Relaxed point defects in AlN (Fm-3m)

Each is one defect in a periodic cell, named by the atoms that it adds and removes. Nearby atoms may have rearranged, and its site needn't be the most stable one. Unless it was free, the lattice is the bulk crystal's, which may come from another functional.

B in place of one N atom (Al80BN79, charge -1, atomic moments summing to 0.6 μB), relaxed in r2SCAN:
160
Lattice="-4.0379 8.0758 8.0758 -8.0758 8.0758 -4.0379 -4.0379 -8.0758 8.0758" pbc="T T T"
Al -8.075 6.061 -2.02
N -6.053 6.054 -2.025
N -8.097 8.055 -2.03
N -4.034 2.02 -0.008
Al -2.023 2.02 -0.018
N -10.09 4.038 0.006
Al -8.073 4.04 0.005
N -6.055 4.038 -0.001
Al -4.037 4.041 -0.002
Al -10.089 6.062 0
N -8.074 6.057 0
Al -6.056 6.059 0
Al -8.059 8.094 -0.019
Al -6.051 0.002 2.024
N -4.03 0.003 2.017
Al -2.014 0.001 2.014
N -10.097 2.013 2.016
Al -8.074 2.016 2.026
N -6.048 2.019 2.013
Al -4.035 2.02 2.016
N -2.022 2.024 2.011
Al -10.092 4.037 2.022
N -8.072 4.037 2.02
Al -6.057 4.037 2.024
N -4.037 4.036 2.018
N -10.093 6.063 2.013
Al -8.076 6.057 2.019
N -6.058 6.05 2.024
Al -10.094 8.077 2.013
N -8.08 8.077 2.017
Al -6.06 8.076 2.016
N -10.103 10.094 2.024
Al -8.078 10.097 2.012
Al -10.1 12.111 2.013
Al -6.054 -2.014 4.038
N -4.033 -2.015 4.037
N -10.094 -0.057 3.979
Al -8.072 -0.001 4.037
N -6.047 0.001 4.038
Al -4.035 0.001 4.036
N -2.019 0.003 4.035
Al -10.128 1.984 4.023
N -8.051 2.011 4.019
Al -6.057 2.017 4.04
N -4.038 2.019 4.037
Al -2.019 2.02 4.036
N -6.056 4.035 4.041
Al -4.041 4.036 4.039
N -2.029 4.037 4.037
N -10.101 4.06 4.015
Al -10.095 6.054 4.037
N -8.077 6.057 4.037
Al -6.062 6.051 4.038
N -4.043 6.053 4.038
N -10.097 8.076 4.038
Al -8.078 8.074 4.032
N -6.062 8.076 4.032
Al -10.1 10.095 4.036
N -8.085 10.095 4.029
N -10.1 12.114 4.037
Al -8.092 4.02 4.056
Al -6.053 -4.038 6.049
N -4.036 -4.036 6.047
Al -10.059 -0.014 6.021
Al -12.128 2.055 6.018
Al -6.058 8.074 6.049
Al -8.078 10.096 6.046
Al -8.063 -2.023 6.054
N -6.041 -2.034 6.054
Al -4.034 -2.021 6.054
N -8.018 -0.057 6.058
Al -6.05 -0.013 6.059
N -4.039 0.002 6.057
B -10.095 2.019 6.057
Al -8.061 1.983 6.095
N -6.054 2.014 6.064
Al -4.041 2.018 6.059
Al -6.061 4.037 6.061
N -4.045 4.035 6.058
N -12.171 4.095 6.054
Al -10.13 4.051 6.092
N -8.055 4.059 6.068
Al -12.127 6.062 6.059
N -10.098 6.059 6.062
Al -8.076 6.053 6.058
N -6.055 6.06 6.054
Al -4.042 6.055 6.054
N -12.112 8.074 6.063
Al -10.095 8.073 6.058
N -8.079 8.075 6.052
Al -12.11 10.094 6.067
N -10.095 10.095 6.057
N -12.111 12.115 6.061
Al -10.095 12.117 6.056
N -4.094 -6.057 8.013
N -6.064 -4.033 8.065
Al -4.037 -4.036 8.071
N -8.074 -2.025 8.079
Al -6.057 -2.019 8.076
N -4.04 -2.013 8.071
N -10.088 -0.022 8.098
Al -8.076 -0.002 8.08
N -6.049 -0.005 8.085
Al -4.038 -0.003 8.077
N -12.138 2.027 8.094
N -8.02 2.019 8.138
Al -6.053 2.018 8.093
N -4.041 2.018 8.083
Al -10.062 2.054 8.09
Al -12.117 4.039 8.076
Al -8.074 4.04 8.082
N -6.051 4.041 8.085
Al -4.042 4.039 8.077
N -10.095 4.095 8.134
N -12.118 6.064 8.082
Al -10.094 6.062 8.092
N -8.07 6.063 8.08
Al -6.057 6.057 8.076
N -4.043 6.05 8.071
N -14.133 8.074 8.081
Al -12.111 8.074 8.082
N -10.09 8.075 8.076
Al -8.071 8.074 8.074
N -6.062 8.073 8.066
Al -4.039 8.073 8.07
Al -14.127 10.093 8.082
N -12.105 10.094 8.084
Al -10.089 10.094 8.077
Al -6.063 -4.025 10.092
Al -8.079 -2.017 10.097
N -6.073 -2.004 10.097
N -8.078 -0.002 10.104
Al -6.061 0 10.101
N -10.092 2.024 10.097
Al -8.062 2.02 10.105
N -6.037 2.018 10.116
N -12.122 4.041 10.098
N -8.07 4.043 10.107
Al -6.056 4.039 10.102
Al -10.095 4.053 10.101
N -14.136 6.039 10.078
Al -12.114 6.057 10.095
N -10.091 6.074 10.111
Al -8.072 6.059 10.097
N -6.058 6.054 10.097
Al -14.132 8.06 10.088
N -12.105 8.072 10.091
Al -6.06 -2.024 12.113
Al -8.08 -0.005 12.112
Al -10.1 2.021 12.106
N -8.076 2.019 12.113
Al -12.116 4.04 12.107
N -10.095 4.04 12.108
Al -8.072 4.042 12.115
N -12.109 6.05 12.107
Al -14.134 6.051 12.097
N -8.082 -0.005 14.12
N -10.114 2.02 14.11
Al -8.089 2.018 14.122
N -12.116 4.04 14.126

B in place of one N atom (Al80BN79, charge +1, atomic moments summing to 1.9 μB), loosely relaxed in r2SCAN:
160
Lattice="-4.0379 8.0758 8.0758 -8.0758 8.0758 -4.0379 -4.0379 -8.0758 8.0758" pbc="T T T"
Al -8.088 6.04 -2.019
N -6.057 6.036 -2.019
N -8.085 8.066 -2.018
N -4.043 2.019 0.001
Al -2.037 2.019 -0.013
Al -8.075 4.038 -0.002
N -6.057 4.035 0
Al -4.039 4.038 0
Al -6.057 6.04 0.012
N -8.075 6.055 -0.001
Al -8.076 8.074 0.001
Al -6.059 0 2.019
N -4.042 -0.001 2.019
Al -2.036 -0.012 2.02
N -10.094 2.019 1.999
Al -8.063 2.019 2.001
N -6.054 2.019 2.017
Al -4.042 2.019 2.018
N -2.039 2.019 2.018
N -8.078 4.037 2.017
Al -6.059 4.038 2.019
N -4.042 4.039 2.019
Al -10.095 4.05 2.002
N -10.094 6.059 2.016
Al -8.076 6.057 2.019
N -6.058 6.055 2.022
Al -10.092 8.076 2.019
N -8.074 8.076 2.021
Al -6.056 8.064 2.036
N -10.097 10.095 2.021
Al -8.088 10.095 2.037
Al -10.093 12.114 2.019
Al -10.096 2.019 3.931
Al -6.057 -2.018 4.04
N -4.038 -2.019 4.038
Al -2.019 -2.018 4.036
N -10.095 -0.009 4.028
Al -8.075 -0.002 4.036
N -6.055 0 4.037
Al -4.038 -0.002 4.038
N -2.02 0 4.039
N -8.068 2.019 4.027
Al -6.042 2.019 4.027
N -4.038 2.019 4.038
Al -2.033 2.019 4.048
N -10.095 4.047 4.028
Al -8.075 4.04 4.036
N -6.055 4.038 4.037
Al -4.038 4.04 4.038
N -2.02 4.038 4.039
Al -10.095 6.073 4.025
N -8.077 6.058 4.038
Al -6.057 6.056 4.04
N -4.038 6.057 4.038
Al -12.113 8.076 4.038
N -10.095 8.079 4.038
Al -8.076 8.076 4.039
N -6.057 8.075 4.042
N -12.109 10.095 4.037
Al -10.094 10.095 4.04
N -8.075 10.095 4.043
Al -12.112 12.113 4.038
N -10.095 12.111 4.038
Al -6.057 -4.038 6.059
N -4.039 -4.038 6.055
Al -8.064 -2.035 6.057
N -6.054 -2.021 6.057
Al -4.036 -2.02 6.057
Al -10.095 -0.108 6.057
N -8.066 -0.009 6.056
Al -6.04 -0.012 6.056
N -4.033 -0.001 6.057
Al -12.221 2.019 6.058
B -10.095 2.019 6.057
Al -7.969 2.019 6.056
N -6.037 2.019 6.057
Al -4.034 2.019 6.057
N -12.123 4.047 6.057
N -8.066 4.047 6.056
N -4.034 4.039 6.057
Al -10.095 4.146 6.057
Al -6.04 4.05 6.056
Al -12.126 6.073 6.057
N -10.095 6.078 6.057
Al -8.064 6.073 6.057
N -6.054 6.059 6.057
Al -4.036 6.058 6.057
N -12.113 8.079 6.057
Al -10.095 8.083 6.057
N -8.076 8.079 6.057
Al -6.057 8.076 6.059
Al -12.111 10.095 6.056
N -10.095 10.095 6.057
Al -8.078 10.095 6.058
N -12.113 12.111 6.057
Al -10.095 12.106 6.057
N -8.076 12.111 6.057
N -4.048 -6.057 8.068
N -6.059 -4.038 8.078
Al -4.04 -4.036 8.075
N -8.076 -2.02 8.075
Al -6.057 -2.019 8.076
N -4.037 -2.017 8.077
N -10.094 -0.009 8.085
Al -8.074 -0.002 8.077
N -6.055 0.001 8.074
N -12.122 2.019 8.086
N -8.065 2.019 8.084
Al -6.039 2.019 8.088
Al -12.115 4.04 8.077
N -10.094 4.047 8.085
Al -8.074 4.04 8.076
N -6.055 4.037 8.074
N -12.113 6.058 8.075
Al -10.095 6.073 8.088
N -8.076 6.058 8.075
Al -6.057 6.057 8.076
N -4.037 6.055 8.077
Al -12.113 8.076 8.074
N -10.095 8.079 8.075
Al -8.077 8.076 8.076
N -6.059 8.076 8.078
Al -4.04 8.074 8.075
N -12.114 10.095 8.071
Al -10.096 10.095 8.073
Al -10.094 2.019 8.184
Al -6.074 -4.026 10.096
Al -8.077 -2.018 10.094
N -6.06 -2.017 10.094
N -8.075 0 10.096
Al -6.057 0 10.093
N -10.095 2.019 10.115
Al -8.065 2.019 10.11
N -6.055 2.019 10.098
N -12.112 4.037 10.097
N -8.075 4.038 10.096
Al -6.057 4.038 10.093
Al -10.094 4.05 10.112
N -14.132 6.055 10.092
Al -12.114 6.057 10.095
N -10.095 6.059 10.098
Al -8.077 6.056 10.095
N -6.06 6.055 10.094
Al -14.133 8.064 10.078
N -12.116 8.076 10.093
Al -6.057 -2.02 12.112
Al -8.076 -0.002 12.114
N -6.057 -0.001 12.109
Al -10.095 2.019 12.118
N -8.076 2.019 12.114
Al -6.056 2.019 12.11
Al -12.114 4.038 12.115
N -10.095 4.039 12.118
Al -8.076 4.04 12.114
N -6.057 4.039 12.109
Al -14.133 6.041 12.101
N -12.115 6.055 12.114
N -8.077 0 14.131
N -10.096 2.019 14.13
Al -8.086 2.019 14.118

Mn in place of one Al atom (Al38MnN39, charge +4), loosely relaxed in r2SCAN:
78
Lattice="-6.0568 4.0379 6.0568 -6.0568 -6.0568 4.0379 6.0568 4.0379 6.0568" pbc="T T T"
N -0.003 0 1.944
N -1.999 -2.01 2.004
Al -2.08 0.004 2.013
Al -4.021 -3.976 4.028
N -4.044 -2.013 4.03
Al -2.019 -2.013 4.032
Al -4.042 0.001 4.032
N -2.011 -0.001 4.026
Al -2.014 2.017 4.036
N -0.001 1.999 4.023
Al 2.014 2.024 4.04
Al -0.008 0.004 4.102
N -4.043 2.03 4.054
N -4.043 -4.065 6.038
N -6.058 -2.03 6.037
Al -6.067 -0.062 6.044
N -4.052 0.002 6.049
N -6.053 2.102 6.049
Al -6.062 -3.99 6.061
Al -4.031 -2.015 6.055
N -2.019 -2.023 6.05
Al -2.012 -0.014 6.062
N -0.002 -0.006 6.07
Al -3.979 1.952 6.055
N -2.02 2.035 6.054
Al 0.001 2.015 6.063
N 2.01 2.02 6.061
N 4.058 4.03 6.06
Mn -5.914 3.958 6.185
N -6.057 0 8.046
N -8.084 -2.022 8.075
Al -6.056 -2.027 8.068
N -4.041 -2.031 8.068
Al -2.013 -2.022 8.081
Al -8.077 -0.01 8.066
Al -4.032 -0.021 8.073
N -2.02 -0.004 8.074
Al -0.005 -0.014 8.075
Al -6.052 1.957 8.118
N -4.05 2.036 8.052
Al -2.003 2.011 8.074
N -0.002 2.016 8.086
Al 1.999 2.023 8.069
Al -3.965 4.036 8.141
N -2.02 4.039 8.054
Al 0 4.042 8.068
N 2.006 4.045 8.069
Al -0.004 6.064 10.047
N -10.165 -2.015 10.088
Al -8.002 -2.015 10.079
N -6.052 -2.019 10.082
Al -4.078 -2.018 10.082
N 0.009 -0.055 10.101
N -8.081 -0.012 10.082
Al -6.055 -0.005 10.089
N -4.041 -0.003 10.077
Al -2.024 -0.015 10.083
N -6.06 2.033 10.075
Al -4.032 2.011 10.092
N -2.018 2.019 10.089
Al -0.012 2.063 10.075
N -4.055 4.033 10.087
Al -2.011 4.049 10.101
N -0.003 4.063 10.099
N -2.015 6.056 10.095
Al -8.068 0.007 12.101
N -6.057 0.014 12.098
Al -4.049 0 12.088
N -2.015 -0.009 12.107
Al -6.063 2.018 12.077
N -4.044 2.02 12.101
Al -2.024 2.014 12.101
Al -4.041 4.041 12.11
N -2.013 4.049 12.106
Al -2.068 6.063 12.107
Al -4.032 2.018 14.07
N -4.041 4.03 14.141
N -6.048 2.01 14.159

Mn in place of one Al atom (Al38MnN39, charge +2, atomic moments summing to 2.1 μB), loosely relaxed in r2SCAN:
78
Lattice="-6.0568 4.0379 6.0568 -6.0568 -6.0568 4.0379 6.0568 4.0379 6.0568" pbc="T T T"
N -2.013 -2.021 2.012
Al -2.028 -0.004 2.022
N 0.002 -0.003 2.001
Al -4.026 -4.03 4.035
N -4.041 -2.019 4.036
Al -2.02 -2.02 4.029
Al -4.034 0.004 4.033
N -2.011 -0.002 4.034
N -4.041 2.022 4.035
Al -2.021 2.017 4.035
N -0.001 2.007 4.033
Al 2.019 2.016 4.034
Al 0.003 -0.003 4.062
N -6.057 -2.029 6.049
Al -6.056 -4.033 6.061
N -4.039 -4.044 6.051
Al -4.036 -2.026 6.053
N -2.013 -2.021 6.053
Al -6.056 -0.031 6.054
N -4.042 -0.003 6.05
Al -2.02 -0.003 6.058
N 0 -0.005 6.061
N -6.055 2.03 6.051
Al -4.026 2.008 6.052
N -2.017 2.02 6.055
Al 0.002 2.017 6.055
N 2.02 2.02 6.053
Al -1.99 4.035 6.052
N 0 4.035 6.052
Al 1.991 4.035 6.054
N -8.076 -2.022 8.076
Al -6.057 -2.027 8.071
N -4.037 -2.023 8.077
Al -2.029 -2.02 8.064
Al -8.077 -0.003 8.071
N -6.058 -0.005 8.061
Al -4.037 -0.003 8.071
N -2.017 -0.002 8.076
Al 0 0.009 8.067
Al -6.053 2.006 8.075
N -4.036 2.018 8.068
Al -2.016 2.018 8.072
N 0.004 2.02 8.08
Al 2.024 2.02 8.071
Al -4.025 4.035 8.079
N -2.016 4.037 8.066
Al 0.002 4.041 8.072
N 2.021 4.039 8.068
N -10.104 -2.021 10.09
N -2.008 -2.019 10.09
N -8.073 -0.007 10.089
Al -6.054 -0.003 10.086
N -4.036 -0.008 10.089
Al -2.026 0.009 10.093
N 0.002 -0.013 10.09
N -6.056 2.019 10.08
Al -4.035 2.016 10.086
N -2.014 2.02 10.093
Al 0.001 2.046 10.088
N -4.04 4.034 10.091
Al -2.017 4.042 10.089
N 0.003 4.046 10.094
Al -0.001 6.049 10.08
N -2.018 6.06 10.093
Al -8.076 -0.002 12.11
N -6.056 0.008 12.107
Al -4.036 -0.001 12.109
N -2.016 -0.007 12.109
Al -6.057 2.018 12.079
N -4.044 2.018 12.11
Al -2.021 2.012 12.11
Al -4.036 4.036 12.115
N -2.015 4.036 12.106
Al -2.027 6.047 12.11
N -6.056 2.019 14.137
Al -4.028 2.019 14.121
N -4.041 4.037 14.133
Mn -6.056 2.018 16.145

Mn in place of one Al atom (Al38MnN39, atomic moments summing to 3.8 μB), loosely relaxed in r2SCAN:
78
Lattice="-6.0568 4.0379 6.0568 -6.0568 -6.0568 4.0379 6.0568 4.0379 6.0568" pbc="T T T"
N -2.016 -2.02 2.018
Al -2.007 -0.003 2.036
N 0.001 -0.004 2.136
Al -4.036 -4.037 4.032
N -4.044 -2.021 4.03
Al -2.024 -2.021 4.035
Al -4.04 0.004 4.035
N -2.034 0.001 4.049
N -4.041 2.023 4.033
Al -2.021 2.02 4.038
N 0 2.03 4.047
Al 2.022 2.02 4.039
Al 0.001 0.003 4.063
N -2.033 -2.023 6.037
N 0.001 0.014 6.04
Al -6.056 -4.054 6.072
N -4.041 -4.045 6.054
N -6.056 -2.027 6.051
Al -4.039 -2.026 6.05
Al -6.056 -0.018 6.057
N -4.046 -0.001 6.055
Al -2.025 -0.002 6.051
N -6.057 2 6.056
Al -4.037 2.015 6.054
N -2.024 2.022 6.056
Al 0.001 2.023 6.051
N 2.025 2.021 6.056
Al 2.006 4.035 6.052
N 4.026 4.035 6.052
Al -2.007 -2.019 8.049
Al 0.002 -0.011 8.049
N -8.078 -2.021 8.073
Al -6.056 -2.026 8.073
N -4.034 -2.022 8.072
Al -8.073 -0.005 8.072
N -6.055 -0.006 8.074
Al -4.037 -0.005 8.072
N -2.015 -0.002 8.068
Al -6.056 2.026 8.094
N -4.039 2.016 8.075
Al -2.017 2.02 8.071
N 0.001 2.02 8.068
Al 2.019 2.02 8.071
Al -4.047 4.034 8.094
N -2.021 4.037 8.071
Al 0.001 4.042 8.07
N 2.023 4.037 8.07
N -10.08 -2.021 10.09
Al -8.06 -2.021 10.091
N -6.056 -2.019 10.09
N -8.08 -0.006 10.087
Al -6.056 -0.005 10.091
N -4.031 -0.007 10.087
Al -2.017 0 10.089
N 0.002 0.014 10.087
N -6.055 2.004 10.103
Al -4.029 2.017 10.092
N -2.009 2.016 10.087
Al 0.002 2.033 10.085
N -4.022 4.038 10.106
Al -2.016 4.041 10.092
N 0 4.041 10.092
N -2.014 6.06 10.089
Al 0.001 6.068 10.07
Al -8.077 -0.004 12.104
N -6.056 -0.015 12.096
Al -4.034 -0.004 12.105
N -2.014 -0.007 12.11
Al -6.056 2.013 12.08
N -4.022 2.015 12.093
Al -2.016 2.012 12.108
Al -4.03 4.036 12.107
N -2.01 4.036 12.113
Al -2.019 6.052 12.111
Mn 0.001 8.074 12.11
N -6.056 2.019 14.008
Al -4.047 2.019 14.106
N -4.038 4.036 14.125

Mn in place of one Al atom (Al38MnN39, charge -2), loosely relaxed in r2SCAN:
78
Lattice="-6.0568 4.0379 6.0568 -6.0568 -6.0568 4.0379 6.0568 4.0379 6.0568" pbc="T T T"
N -2.028 -2.021 2.012
Al -1.988 -0.001 1.975
N -0.007 -0.002 2.13
Al -4.084 -4.08 4.033
N -4.035 -2.012 4.03
Al -2.029 -2.019 4.03
Al -4.044 0.002 4.036
N -2.037 0.003 4.044
Al -0.009 0 4.046
N -4.045 2.019 4.035
Al -2.024 2.014 4.036
N -0.007 2.027 4.043
Al 2.009 2.016 4.038
Al -6.065 -4.082 6.012
N -2.036 -2.026 6.044
N -0.008 0.002 6.047
N -4.046 -4.043 6.052
N -6.064 -2.016 6.057
Al -4.043 -2.025 6.05
Al -6.065 -0.016 6.054
N -4.036 -0.01 6.057
Al -2.03 -0.004 6.058
N -6.065 1.9 6.053
N -2.016 2.008 6.057
Al -0.007 2.009 6.062
N 2.001 2.007 6.058
Al -4.085 2.057 6.052
Al -2.015 4.036 6.053
Al 1.996 4.036 6.053
Al -6.065 2.059 8.029
Al -4.084 4.038 8.031
N -8.074 -2.027 8.062
Al -6.064 -2.03 8.064
N -4.055 -2.025 8.061
Al -1.989 -2.022 8.112
Al -8.081 -0.007 8.069
N -6.065 -0.011 8.079
Al -4.049 -0.005 8.07
N -2.027 -0.003 8.074
Al -0.009 -0.043 8.113
N -4.046 2.019 8.067
Al -2.024 2.021 8.073
N -0.008 2.027 8.064
Al 2.008 2.021 8.073
N -2.016 4.042 8.082
Al -0.005 4.045 8.079
N 2.004 4.04 8.082
N -9.986 -2.021 10.089
N -6.067 -2.021 10.09
N -2.145 -2.02 10.091
Mn -0.011 -2.021 10.089
N -8.073 0.007 10.085
Al -6.064 0.007 10.081
N -4.055 0.009 10.085
Al -1.989 -0.041 10.089
N -0.008 0.115 10.089
N -6.064 2.013 10.094
Al -4.043 2.02 10.084
N -2.038 2.027 10.086
Al -0.008 2.031 10.09
N -4.037 4.042 10.099
Al -2.029 4.041 10.094
N -0.008 4.031 10.087
N -2.025 6.058 10.092
Al -0.006 6.096 10.13
Al -8.08 0.001 12.105
N -6.065 -0.012 12.1
Al -4.049 -0.001 12.105
N -2.027 -0.005 12.107
Al -6.065 2.016 12.094
N -4.037 2.011 12.099
Al -2.029 2.013 12.107
Al -4.044 4.034 12.114
N -2.038 4.027 12.114
Al -1.989 6.094 12.111
N -6.065 2.017 14.01
N -4.046 4.034 14.132
Al -4.084 2.014 14.167

Mn in place of one Al atom (Al38MnN39, charge -4, atomic moments summing to 2.2 μB), loosely relaxed in r2SCAN:
78
Lattice="-6.0568 4.0379 6.0568 -6.0568 -6.0568 4.0379 6.0568 4.0379 6.0568" pbc="T T T"
Al -1.903 0.021 1.941
N -2.024 -2.027 2.02
N -0.012 -0.155 2.311
N -4.007 -1.981 4.033
Al -2.022 -2.01 4.038
Al -4.013 0.012 4.041
N -4.038 2.017 4.045
Al -2.004 2.02 4.042
N 0.006 2.033 4.048
Al 2.017 2.02 4.042
Al -4.15 -4.12 4.056
N -2.035 0.013 4.083
Al 0.004 -0.011 4.108
Mn -6.014 -5.785 4.308
Al -6.048 -4.136 5.955
N -6.05 -1.996 6.05
N -3.833 3.992 6.004
N 3.865 4.004 6.02
N -3.987 -3.998 6.095
Al -4.031 -2.023 6.051
N -2.023 -2.019 6.059
Al -6.051 -0.011 6.065
N -4.025 -0.006 6.073
Al -2.026 0 6.069
N 0.008 0.005 6.064
N -6.053 1.889 6.063
N -1.985 1.999 6.062
Al 0.007 2.018 6.065
N 2.001 2.003 6.062
Al -4.079 2.072 6.067
Al -6.05 -2.03 8.046
Al -6.051 2.037 8.049
N 0.007 2.089 8.024
Al -4.156 4.064 7.987
N -8.036 -2.016 8.054
N -4.061 -2.014 8.06
Al -1.969 -2.017 8.127
Al -8.077 -0.004 8.089
N -6.051 0 8.097
Al -4.028 -0.002 8.088
N -2.022 0.001 8.069
Al 0.005 -0.034 8.093
N -4.023 2.014 8.076
Al -2.012 2.037 8.082
Al 2.024 2.032 8.084
N -2.005 4.053 8.089
Al 0.005 4.058 8.082
N 2.018 4.051 8.089
N -0.009 0.291 9.938
Al -8.038 -2.014 10.094
N -6.049 -2.001 10.082
Al -4.058 -2.013 10.095
Al -1.905 -0.073 10.108
N -8.058 0.018 10.096
Al -6.051 0.014 10.1
N -4.042 0.018 10.096
Al -4.025 2.031 10.093
N -2.043 2.063 10.09
Al 0.004 2.089 10.07
N 0.006 4.041 10.091
N -4.016 4.053 10.136
Al -2.036 4.051 10.095
N -2.006 6.058 10.107
N -6.051 1.977 10.167
Al 0.006 6.102 10.156
Al -8.074 0.002 12.113
N -6.052 -0.027 12.12
Al -4.029 0.001 12.113
N -2.05 0.029 12.141
Al -6.051 1.999 12.113
N -4.02 2.017 12.115
Al -2.011 2.014 12.108
Al -4.018 4.037 12.126
N -2.021 4.031 12.128
Al -1.966 6.107 12.125
N -6.053 2.009 14.01
N -4.026 4.038 14.127
Al -4.077 2.02 14.183

Mn in place of one Al atom (Al38MnN39, charge -3, atomic moments summing to 1.1 μB), loosely relaxed in r2SCAN:
78
Lattice="-6.0568 4.0379 6.0568 -6.0568 -6.0568 4.0379 6.0568 4.0379 6.0568" pbc="T T T"
Al -1.98 0.001 1.949
N -2.029 -2.019 2.008
N -0.008 0 2.145
Al -4.102 -4.1 4.032
N -4.024 -2.003 4.027
Al -2.028 -2.015 4.026
Al -4.037 0.005 4.04
N -2.033 0.007 4.042
Al -0.008 0.001 4.043
N -4.043 2.019 4.037
Al -2.022 2.014 4.037
N -0.008 2.03 4.039
Al 2.006 2.014 4.037
Al -6.065 -4.092 5.984
N -4.043 -4.041 6.048
Al -4.037 -2.028 6.046
N -2.033 -2.03 6.045
N -0.008 -0.005 6.047
N -6.065 -2.01 6.056
Al -6.065 -0.036 6.059
N -4.024 -0.02 6.059
Al -2.028 -0.008 6.06
N -6.065 1.83 6.054
N -2.004 1.996 6.058
Al -0.008 1.995 6.062
N 1.988 1.996 6.058
Al -4.102 2.077 6.054
Al -1.988 4.036 6.053
N -0.008 4.036 6.052
Al -6.065 2.072 8.003
Al -4.093 4.039 8.005
N -8.065 -2.028 8.052
Al -6.065 -2.032 8.054
N -4.065 -2.028 8.053
Al -1.98 -2.024 8.138
Al -0.008 -0.056 8.139
Al -8.08 -0.006 8.069
N -6.065 -0.016 8.088
Al -4.049 -0.006 8.069
N -2.029 -0.004 8.078
N -4.044 2.019 8.065
Al -2.024 2.022 8.073
N -0.008 2.032 8.055
Al 2.008 2.021 8.073
N -2.007 4.043 8.09
Al -0.007 4.047 8.089
N 1.992 4.043 8.09
N -9.907 -2.021 10.09
Al -4.086 -2.021 10.09
N -2.223 -2.02 10.091
Mn -0.008 -2.021 10.09
Al -1.97 -0.061 10.088
N -8.061 0.019 10.085
Al -6.064 0.02 10.08
N -4.068 0.019 10.085
N -0.008 0.186 10.088
N -6.065 2.02 10.095
Al -4.045 2.023 10.082
N -2.049 2.035 10.084
Al -0.007 2.051 10.084
N -4.04 4.045 10.098
Al -2.036 4.043 10.097
N -0.008 4.026 10.087
N -2.03 6.057 10.094
Al -0.008 6.107 10.158
Al -8.078 0.001 12.105
N -6.065 -0.015 12.103
Al -4.052 0.001 12.105
N -2.03 -0.003 12.105
Al -6.065 2.014 12.099
N -4.039 2.008 12.101
Al -2.036 2.011 12.103
Al -4.045 4.03 12.117
N -2.049 4.019 12.116
Al -1.971 6.115 12.111
N -6.065 2.016 13.997
N -4.044 4.034 14.135
Al -4.093 2.014 14.194

Mn in place of one Al atom (Al38MnN39, charge -1, atomic moments summing to 0.9 μB), loosely relaxed in r2SCAN:
78
Lattice="-6.0568 4.0379 6.0568 -6.0568 -6.0568 4.0379 6.0568 4.0379 6.0568" pbc="T T T"
N -2.018 -2.019 2.012
Al -2.004 0.001 1.996
N -0.001 -0.003 2.082
Al -4.054 -4.059 4.034
N -4.03 -2.015 4.031
Al -2.019 -2.02 4.031
Al -4.035 0 4.036
N -2.022 0.001 4.039
Al 0.001 -0.002 4.045
N -4.037 2.019 4.035
Al -2.016 2.016 4.038
N 0.001 2.021 4.037
Al 2.019 2.016 4.036
Al -6.057 -4.057 6.035
N -2.022 -2.024 6.049
N -4.036 -4.041 6.054
N -6.056 -2.019 6.054
Al -4.036 -2.024 6.05
Al -6.055 -0.013 6.053
N -4.029 -0.009 6.055
Al -2.019 -0.003 6.056
N 0.002 -0.001 6.052
N -6.057 1.942 6.053
Al -4.059 2.04 6.053
N -2.01 2.009 6.056
Al 0.002 2.013 6.057
N 2.013 2.011 6.056
Al -2.006 4.035 6.053
N 3.961 4.035 6.053
N -8.068 -2.024 8.065
Al -6.055 -2.026 8.068
N -4.042 -2.023 8.065
Al -2.003 -2.02 8.09
Al -8.073 -0.005 8.07
N -6.056 -0.008 8.074
Al -4.039 -0.004 8.07
N -2.018 -0.003 8.075
Al -0.001 -0.018 8.091
Al -6.054 2.033 8.052
N -4.037 2.018 8.068
Al -2.016 2.019 8.073
N 0.002 2.023 8.068
Al 2.018 2.02 8.072
Al -4.052 4.036 8.053
N -2.013 4.038 8.077
Al 0 4.041 8.075
N 2.013 4.04 8.078
N -10.016 -2.02 10.089
N -6.056 -2.021 10.09
Al -4.049 -2.02 10.09
N -8.068 0.004 10.087
Al -6.056 0.002 10.085
N -4.045 0.006 10.087
Al -1.996 -0.025 10.09
N 0.002 0.074 10.089
N -6.056 2.016 10.091
Al -4.036 2.018 10.088
N -2.026 2.024 10.088
Al 0 2.029 10.089
N -4.033 4.039 10.094
Al -2.019 4.04 10.092
N 0.002 4.035 10.088
N -2.019 6.056 10.089
Al 0.002 6.072 10.108
Al -8.073 -0.001 12.107
N -6.056 -0.006 12.105
Al -4.039 0 12.105
N -2.018 -0.003 12.108
Al -6.056 2.017 12.098
N -4.033 2.014 12.104
Al -2.02 2.016 12.106
Al -4.036 4.035 12.113
N -2.025 4.031 12.111
Al -2.001 6.074 12.108
N -6.054 2.019 14.06
Al -4.051 2.014 14.146
N -4.037 4.035 14.131
Mn -6.056 2.017 16.147
